Relaxed structures: Pm-3m YZn(111) on Fm-3m Co(111)

1 cell of YZn(111) on 4 of Co(111), with [01-1] along [10-1]; the film is strained by −1.4% and −1.4% in the plane and +1.2% along its normal. The learned potential PET-MAD placed the film on the substrate, for up to three pairs of terminations. DFT then relaxed up to 6 Å on each side of the interface, with the rest of the substrate held and the rest of the film rigid, and the same atoms of each slab alone.

The strained slab of Pm-3m YZn(111) alone (6 Y and 6 Zn atoms), relaxed in r2SCAN+rVV10:
12
Lattice="4.953 0 0 -2.4765 4.2894 0 0 0 24" pbc="T T F"
Zn 0 2.868 6.517
Y 2.483 1.434 7.219
Zn 0.006 0.004 8.065
Y 0.005 2.866 9.308
Zn 2.484 1.435 10.323
Y 0.003 0.009 11.356
Zn 0.006 2.867 12.371
Y 2.484 1.437 13.375
Zn 0.007 0.01 14.458
Y 0.009 2.865 15.485
Zn 2.484 1.432 16.533
Y 0.005 0 17.47

The interface (24 Co, 6 Y and 6 Zn atoms), relaxed in r2SCAN+rVV10:
36
Lattice="4.953 0 0 -2.4765 4.2894 0 0 0 35.84" pbc="T T F"
Co 1.238 0.715 6.51
Co 3.715 0.715 6.51
Co 0 2.86 6.51
Co 2.477 2.86 6.51
Co 0 1.43 8.532
Co 2.477 1.43 8.532
Co -1.238 3.575 8.532
Co 1.238 3.575 8.532
Co 0 0 10.554
Co 2.477 0 10.554
Co -1.238 2.145 10.554
Co 1.238 2.145 10.554
Co 1.241 0.715 12.57
Co 3.713 0.716 12.572
Co 0.002 2.858 12.594
Co 2.478 2.857 12.57
Co 0.004 1.405 14.589
Co 2.478 1.428 14.592
Co -1.251 3.581 14.586
Co 1.262 3.583 14.589
Co -1.225 2.146 16.532
Co 1.234 2.146 16.533
Co 0.005 4.274 16.531
Co -2.469 4.284 17.018
Zn 0.011 2.849 18.673
Y 2.49 1.417 18.789
Y -2.459 4.274 20.439
Zn 2.496 1.414 21.723
Y 0.014 2.847 22.392
Zn 2.479 4.283 23.517
Y 2.484 1.42 24.628
Zn 0.009 2.851 25.664
Y -2.47 4.277 26.671
Zn 2.482 1.418 27.837
Y 0.008 2.848 28.798
Zn -2.469 4.279 29.431

The strained slab of Pm-3m YZn(111) alone (6 Y and 6 Zn atoms), relaxed in r2SCAN+rVV10:
12
Lattice="4.953 0 0 -2.4765 4.2894 0 0 0 24" pbc="T T F"
Y 2.482 1.414 6.537
Zn 0.006 2.844 7.498
Y 2.482 4.273 8.572
Zn 2.486 1.41 9.572
Y 0.005 2.842 10.653
Zn 2.477 4.274 11.639
Y 2.477 1.414 12.673
Zn 0.001 2.845 13.71
Y 2.476 4.271 14.716
Zn 2.474 1.411 15.882
Y 0.001 2.841 16.843
Zn 2.477 4.272 17.476
